Relaxed surfaces of Ag2Mo2O7 (P21/c)

Miller indices refer to the conventional cell with roughly a = 6.2 Å, b = 13.4 Å, c = 8.1 Å, beta = 110.3°. A slab's termination, or an adsorbate's site, needn't be the most stable one. Unless it was free, the lattice is the bulk crystal's, which may come from another functional.

A (10-2) slab (24 Ag, 24 Mo and 84 O atoms), relaxed in r2SCAN:
132
Lattice="11.9546 0 0 0 13.1524 0 0 0 27.5621" pbc="T T F"
O 8.465 0.409 7.61
O 2.488 6.182 7.61
O 5.576 0.493 7.707
O 3.089 1.815 7.693
O 9.066 4.776 7.693
O 11.553 6.099 7.707
O 0.946 8.54 8.23
O 6.924 11.203 8.23
Mo 1.153 6.845 8.48
Mo 7.13 12.898 8.48
Mo 4.341 1.509 8.783
Mo 10.318 5.082 8.783
Ag 9.754 1.585 9.058
Ag 3.777 5.006 9.058
O 4.943 3.133 9.263
O 10.92 3.458 9.263
O 4.735 8.437 9.588
O 10.712 11.306 9.588
Ag 6.759 9.599 9.814
Ag 0.782 10.145 9.814
O 6.281 0.704 10.007
O 0.304 5.888 10.007
O 2.304 7.157 10.115
O 8.281 12.586 10.115
O 3.567 0.712 10.156
O 9.544 5.879 10.156
Ag 0.575 3.277 10.822
Ag 6.552 3.315 10.822
O 7.153 7.585 10.941
O 1.176 12.159 10.941
Mo 3.741 8.231 10.975
O 2.8 9.702 11.048
O 8.778 10.042 11.048
Mo 9.719 11.512 10.975
Ag 9.57 7.863 11.188
Ag 3.593 11.881 11.188
O 10.678 0.521 11.263
O 4.701 6.07 11.263
O 8.286 1.866 11.358
O 2.308 4.725 11.358
O 0.057 8.153 11.628
O 6.034 11.59 11.628
Mo 0.931 6.638 11.671
Mo 6.908 13.106 11.671
O 1.234 1.493 12.063
O 7.211 5.098 12.063
Mo 6.329 6.629 12.123
Mo 0.352 13.115 12.123
O 4.956 8.377 12.337
O 10.933 11.366 12.337
O 10.472 3.158 12.502
O 4.494 3.434 12.502
Ag 3.536 1.272 12.647
Mo 9.524 1.689 12.645
Mo 3.547 4.902 12.645
Ag 9.513 5.32 12.647
O 2.513 7.058 12.59
O 8.49 12.685 12.59
O 5.986 1.011 12.715
O 0.009 5.58 12.715
O 9.439 8.48 13.429
O 3.462 11.264 13.429
Ag 11.589 9.599 13.593
Ag 5.611 10.144 13.593
O 10.959 0.697 13.747
O 4.981 5.895 13.747
O 7.039 7.273 13.765
O 1.062 12.471 13.765
Ag 6.409 3.023 13.918
Ag 0.432 3.568 13.918
O 8.559 1.904 14.082
O 2.581 4.688 14.082
O 0.057 7.587 14.796
O 6.034 12.157 14.796
O 3.53 0.482 14.921
O 9.508 6.109 14.921
Ag 2.507 7.848 14.864
Mo 8.474 8.266 14.867
Mo 2.496 11.478 14.867
Ag 8.484 11.896 14.864
O 7.526 9.734 15.01
O 1.549 10.01 15.01
O 1.087 1.801 15.174
O 7.064 4.79 15.174
Mo 11.669 0.052 15.388
Mo 5.691 6.539 15.388
O 4.81 8.069 15.448
O 10.787 11.674 15.448
Mo 5.112 0.061 15.84
Mo 11.09 6.53 15.84
O 5.986 1.577 15.883
O 0.009 5.014 15.883
O 7.32 7.097 16.249
O 9.712 8.442 16.154
O 3.735 11.301 16.154
O 1.342 12.646 16.249
Ag 8.428 1.286 16.324
Ag 2.451 5.305 16.324
Mo 2.302 1.655 16.536
O 3.243 3.126 16.464
O 9.22 3.466 16.464
Mo 8.279 4.936 16.536
O 10.845 1.009 16.571
O 4.867 5.583 16.571
Ag 5.469 9.853 16.69
Ag 11.446 9.891 16.69
O 3.739 0.581 17.396
O 9.716 6.01 17.396
O 2.476 7.288 17.356
O 8.453 12.455 17.356
O 11.717 7.28 17.504
O 5.739 12.464 17.504
Ag 11.239 3.022 17.698
Ag 5.261 3.569 17.698
O 1.309 1.861 17.923
O 7.286 4.73 17.923
O 1.1 9.709 18.248
O 7.078 10.034 18.248
Ag 8.244 8.161 18.454
Ag 2.267 11.583 18.454
Mo 1.703 8.085 18.728
Mo 7.68 11.659 18.728
Mo 4.89 0.269 19.031
Mo 10.867 6.322 19.031
O 5.097 1.964 19.281
O 11.074 4.627 19.281
O 0.467 7.069 19.805
O 2.954 8.391 19.819
O 8.932 11.352 19.819
O 6.444 12.675 19.805
O 9.533 6.985 19.902
O 3.555 12.759 19.902

A (001) slab (16 Ag, 16 Mo and 56 O atoms), relaxed in r2SCAN:
88
Lattice="6.0998 0 0 0 13.1524 0 0 0 28.9495" pbc="T T F"
O 2.565 3.171 7.03
O 6.027 11.338 7.066
O 1.299 0.661 7.176
O 4.32 0.775 7.218
Ag 5.932 9.248 7.358
Mo 2.662 1.562 7.702
O 5.226 7.291 7.824
Mo 5.209 12.495 8.093
Ag 2.101 4.83 8.296
O 1.922 8.303 8.318
O 3.849 11.636 8.738
O 4.552 4.853 8.862
Mo 5.127 6.413 9.317
O 2.619 1.641 9.467
O 0.052 12.96 9.506
O 0.907 5.986 9.687
Mo 1.771 8.167 10.026
O 3.559 7.109 10.141
Ag 1.978 11.875 10.135
O 6.083 8.356 10.258
Ag 4.145 2.939 10.641
O 2.481 9.618 10.677
O 0.258 3.38 11.025
Ag 4.819 10.127 10.952
Ag 0.9 1.15 11.324
O 2.715 4.703 11.318
O 5.275 5.922 11.421
Mo 0.953 4.899 11.577
O 3.855 12.222 11.582
O 1.857 7.064 11.972
O 0.525 11.411 12.02
Mo 3.689 6.612 12.272
O 3.151 1.583 12.412
O 4.329 8.147 12.792
Mo 3.781 0.063 13.001
O 5.615 0.54 13.315
O 0.823 4.875 13.313
O 3.717 5.624 13.695
Ag 0.491 7.829 13.731
Mo 0.395 11.516 13.757
O 2.201 12.542 13.843
O 4.724 11.331 14.005
Ag 2.69 3.564 14.322
O 1.107 10.042 14.344
O 4.993 3.11 14.606
Ag 3.409 9.588 14.627
O 1.376 1.822 14.944
O 3.899 0.61 15.106
Mo 5.704 1.637 15.192
Ag 5.609 5.323 15.219
O 2.383 7.528 15.254
O 5.277 8.278 15.637
O 0.485 12.613 15.634
Mo 2.319 13.09 15.949
O 1.771 5.006 16.158
O 2.949 11.569 16.537
Mo 2.411 6.54 16.678
O 5.575 1.742 16.93
O 4.242 6.089 16.977
O 2.245 0.931 17.367
Mo 5.146 8.254 17.373
O 0.825 7.231 17.528
O 3.384 8.449 17.631
Ag 5.2 12.003 17.626
O 5.842 9.773 17.924
Ag 1.28 3.025 17.997
O 3.619 3.535 18.272
Ag 1.954 10.214 18.308
O 0.017 4.797 18.691
Ag 4.122 1.278 18.815
O 2.541 6.044 18.809
Mo 4.328 4.985 18.924
O 5.193 7.167 19.262
O 6.048 0.192 19.444
O 3.481 11.511 19.483
Mo 0.973 6.739 19.633
O 1.548 8.3 20.088
O 2.251 1.516 20.212
O 4.178 4.85 20.631
Ag 3.999 8.323 20.654
Mo 0.891 0.658 20.857
O 0.874 5.861 21.125
Mo 3.438 11.59 21.247
Ag 0.168 3.905 21.592
O 1.78 12.378 21.732
O 4.801 12.491 21.774
O 0.073 1.815 21.883
O 3.534 9.981 21.919

A (011) slab (16 Ag, 16 Mo and 56 O atoms), relaxed in r2SCAN:
88
Lattice="6.0998 0 0 -2.8034 15.0867 0 0 0 27.4963" pbc="T T F"
O 5.188 3.328 7.435
O 1.965 4.329 7.447
Ag 1.98 8.475 7.695
O 3.268 12.028 8.026
O 3.91 9.38 8.355
O 2.525 6.604 8.868
Mo 1.786 5.009 8.979
Mo 5.176 3.303 9.112
O -0.021 5.299 9.118
O -0.951 14.285 9.089
Ag -1.327 7.212 9.212
O 0.456 8.8 9.24
Mo 3.805 10.929 9.19
Ag 2.391 1.366 9.287
Ag 3.001 14.831 9.303
O -0.442 11.443 9.372
O 4.658 1.62 9.472
O 3.573 4.196 9.625
O 0.934 3.019 9.71
O 1.468 13.346 10.12
O 2.234 10.67 10.261
Mo -0.293 13.237 10.355
Mo 0.401 9.756 10.718
O -2.174 12.371 10.803
O -1.345 9.683 11.077
O 5.285 3.761 11.344
O 1.864 5.005 11.287
O 4.326 6.338 11.521
O 2.72 2.614 11.764
Mo 3.689 4.724 11.769
O 0.542 11.598 11.838
O -0.513 14.143 11.841
Mo 0.934 2.937 11.92
O 1.139 8.745 11.93
Mo 2.388 12.147 11.881
O 0.261 1.331 12.076
Ag 4.06 0.772 12.158
Ag 0.505 6.515 12.515
Ag 3.424 8.47 12.479
O 2.363 13.707 12.646
O 3.013 11.062 13.103
O 0.828 3.647 13.51
O 3.713 4.515 13.491
Ag -1.897 14.743 13.705
Ag -0.907 11.81 13.791
O 2.387 6.951 14.006
O -0.828 7.82 13.986
O 3.087 0.404 14.393
O 0.933 12.846 14.85
Ag 2.676 2.996 15.017
Ag -0.505 4.952 14.982
Ag 2.039 10.695 15.338
O -0.261 10.136 15.421
O 4.96 2.721 15.566
Mo -0.934 8.529 15.576
Mo 0.909 14.406 15.615
Mo 2.411 6.742 15.727
O 3.38 8.853 15.732
O -2.29 12.409 15.655
O 2.754 14.954 15.659
O 1.773 5.128 15.975
O 4.236 6.461 16.21
O 0.815 7.705 16.152
O 1.345 1.783 16.42
O -0.629 14.182 16.694
Mo 5.699 1.71 16.778
Mo 3.59 13.316 17.142
O 3.866 0.796 17.236
O 1.828 13.207 17.376
O -0.934 8.447 17.787
O 2.527 7.27 17.872
O 1.441 9.846 18.024
O 0.442 0.023 18.124
Ag 3.709 10.1 18.21
Ag 0.296 11.722 18.194
Mo 2.295 0.538 18.306
O -0.456 2.667 18.257
Ag 1.327 4.255 18.284
O 0.021 6.167 18.379
Mo 0.924 8.163 18.384
O -1.853 12.267 18.407
Mo 4.314 6.457 18.517
O 3.574 4.863 18.628
O 2.19 2.086 19.142
O 0.029 14.525 19.471
Ag 4.119 2.991 19.801
O 4.135 7.137 20.05
O 0.912 8.138 20.061

A (010) slab (8 Ag, 8 Mo and 28 O atoms), relaxed in r2SCAN:
44
Lattice="6.0998 0 0 -2.8034 7.3906 0 0 0 28.3016" pbc="T T F"
O 5.033 0.132 7.682
Ag 0.064 7.095 7.687
O 1.349 0.565 9.014
O -0.69 2.471 9.114
Mo 5.663 0.762 9.177
O 0.268 5.345 9.313
Ag 4.204 4.364 9.709
O 2.386 2.93 9.955
O 3.887 0.614 10.234
O 2.788 6.237 10.265
Mo 0.97 5.907 10.808
Mo 2.321 1.509 10.92
O 0.473 1.174 11.373
O -0.607 6.786 11.458
O 0.971 4.504 11.83
Ag -0.906 2.957 12.146
O 2.943 2.013 12.474
O 3.848 4.921 12.493
Mo -2.389 6.666 12.458
O 1.935 6.908 12.653
Ag 2.039 3.916 13.887
O -1.7 7.209 13.956
O -0.298 3.514 14.345
Ag 3.44 0.221 14.414
O 3.336 3.213 15.649
O 5.25 1.226 15.809
Mo -0.987 2.971 15.844
O 1.541 5.708 15.828
Ag -2.308 6.652 16.156
O 2.372 0.809 16.471
O 0.794 3.091 16.844
O -0.929 4.87 16.928
Mo 0.919 5.205 17.382
Mo 2.371 2.212 17.493
O 4.189 2.541 18.037
O 2.485 4.31 18.067
O 0.984 6.625 18.347
Ag 5.605 0.669 18.592
O 1.67 1.65 18.988
Mo 4.261 4.457 19.125
O -2.092 6.166 19.188
O -0.053 4.26 19.288
Ag 1.466 3.399 20.614
O 3.631 3.827 20.619
